Relaxed crystal structures

BiCuTe2 (P3m1), relaxed in r2SCANh:
{"group": "P3m1", "cell": {"a": 4.384, "c": 7.101}, "sites": [["Bi", "1a", 0, 0, 0], ["Te", "1b", "1/3", "2/3", 0.2394], ["Cu", "1b", "1/3", "2/3", 0.6073], ["Te", "1c", "2/3", "1/3", 0.7057]]}
